Relaxed structures: Ca6HfSe2S6

In Ca6HfSe2S6, every Hf atom was replaced by Zr or Sn. Each began in the structure of Ca6HfSe2S6, and the atoms and the lattice relaxed within its symmetry.

Ca6HfSe2S6 (Fm-3m), relaxed in HSE06 (our DFT code):
{"group": "Fm-3m", "cell": {"a": 11.462}, "sites": [["Ca", "24d", 0, 0.25, 0.25], ["Hf", "4a", 0, 0, 0], ["S", "24e", 0, 0, 0.2257], ["Se", "8c", 0.25, 0.25, 0.25]]}

Ca6HfSe2S6 (Fm-3m), relaxed in rev-vdW-DF2 (VASP):
{"group": "Fm-3m", "cell": {"a": 11.388}, "sites": [["Ca", "24d", 0, 0.25, 0.25], ["Hf", "4a", 0, 0, 0], ["S", "24e", 0, 0, 0.2273], ["Se", "8c", 0.25, 0.25, 0.25]]}

Ca6HfSe2S6 (Fm-3m), relaxed in TPSS (VASP):
{"group": "Fm-3m", "cell": {"a": 11.469}, "sites": [["Ca", "24d", 0, 0.25, 0.25], ["Hf", "4a", 0, 0, 0], ["S", "24e", 0, 0, 0.226], ["Se", "8c", 0.25, 0.25, 0.25]]}

Ca6HfSe2S6 (Fm-3m), relaxed in mBEEF (VASP):
{"group": "Fm-3m", "cell": {"a": 11.547}, "sites": [["Ca", "24d", 0, 0.25, 0.25], ["Hf", "4a", 0, 0, 0], ["S", "24e", 0, 0, 0.2236], ["Se", "8c", 0.25, 0.25, 0.25]]}

Ca6HfSe2S6 (Fm-3m), relaxed in HISS+SOC (our DFT code):
{"group": "Fm-3m", "cell": {"a": 11.452}, "sites": [["Ca", "24d", 0, 0.25, 0.25], ["Hf", "4a", 0, 0, 0], ["S", "24e", 0, 0, 0.2252], ["Se", "8c", 0.25, 0.25, 0.25]]}

Ca6ZrSe2S6 (Fm-3m), relaxed in PBEsol (our DFT code):
{"group": "Fm-3m", "cell": {"a": 11.331}, "sites": [["Ca", "24d", 0, 0.25, 0.25], ["S", "24e", 0, 0, 0.2285], ["Se", "8c", 0.25, 0.25, 0.25], ["Zr", "4a", 0, 0, 0]]}

Ca6ZrSe2S6 (Fm-3m), relaxed in r2SCAN (our DFT code):
{"group": "Fm-3m", "cell": {"a": 11.458}, "sites": [["Ca", "24d", 0, 0.25, 0.25], ["S", "24e", 0, 0, 0.2279], ["Se", "8c", 0.25, 0.25, 0.25], ["Zr", "4a", 0, 0, 0]]}

Ca6ZrSe2S6 (Fm-3m), relaxed in rev-vdW-DF2 (VASP):
{"group": "Fm-3m", "cell": {"a": 11.397}, "sites": [["Ca", "24d", 0, 0.25, 0.25], ["S", "24e", 0, 0, 0.2291], ["Se", "8c", 0.25, 0.25, 0.25], ["Zr", "4a", 0, 0, 0]]}

Ca6ZrSe2S6 (Fm-3m), relaxed in HISS+SOC (our DFT code):
{"group": "Fm-3m", "cell": {"a": 11.459}, "sites": [["Ca", "24d", 0, 0.25, 0.25], ["S", "24e", 0, 0, 0.2264], ["Se", "8c", 0.25, 0.25, 0.25], ["Zr", "4a", 0, 0, 0]]}

Ca6SnSe2S6 (Fm-3m), relaxed in PBEsol (our DFT code):
{"group": "Fm-3m", "cell": {"a": 11.372}, "sites": [["Ca", "24d", 0, 0.25, 0.25], ["S", "24e", 0, 0, 0.2288], ["Se", "8c", 0.25, 0.25, 0.25], ["Sn", "4a", 0, 0, 0]]}

Ca6SnSe2S6 (Fm-3m), relaxed in r2SCAN (our DFT code):
{"group": "Fm-3m", "cell": {"a": 11.484}, "sites": [["Ca", "24d", 0, 0.25, 0.25], ["S", "24e", 0, 0, 0.2275], ["Se", "8c", 0.25, 0.25, 0.25], ["Sn", "4a", 0, 0, 0]]}

Ca6SnSe2S6 (Fm-3m), relaxed in rev-vdW-DF2 (VASP):
{"group": "Fm-3m", "cell": {"a": 11.437}, "sites": [["Ca", "24d", 0, 0.25, 0.25], ["S", "24e", 0, 0, 0.2301], ["Se", "8c", 0.25, 0.25, 0.25], ["Sn", "4a", 0, 0, 0]]}

Ca6SnSe2S6 (Fm-3m), relaxed in TPSS (VASP):
{"group": "Fm-3m", "cell": {"a": 11.514}, "sites": [["Ca", "24d", 0, 0.25, 0.25], ["S", "24e", 0, 0, 0.2275], ["Se", "8c", 0.25, 0.25, 0.25], ["Sn", "4a", 0, 0, 0]]}

Ca6SnSe2S6 (Fm-3m), relaxed in mBEEF (VASP):
{"group": "Fm-3m", "cell": {"a": 11.581}, "sites": [["Ca", "24d", 0, 0.25, 0.25], ["S", "24e", 0, 0, 0.2255], ["Se", "8c", 0.25, 0.25, 0.25], ["Sn", "4a", 0, 0, 0]]}

Ca6SnSe2S6 (Fm-3m), relaxed in HISS+SOC (our DFT code):
{"group": "Fm-3m", "cell": {"a": 11.474}, "sites": [["Ca", "24d", 0, 0.25, 0.25], ["S", "24e", 0, 0, 0.2248], ["Se", "8c", 0.25, 0.25, 0.25], ["Sn", "4a", 0, 0, 0]]}
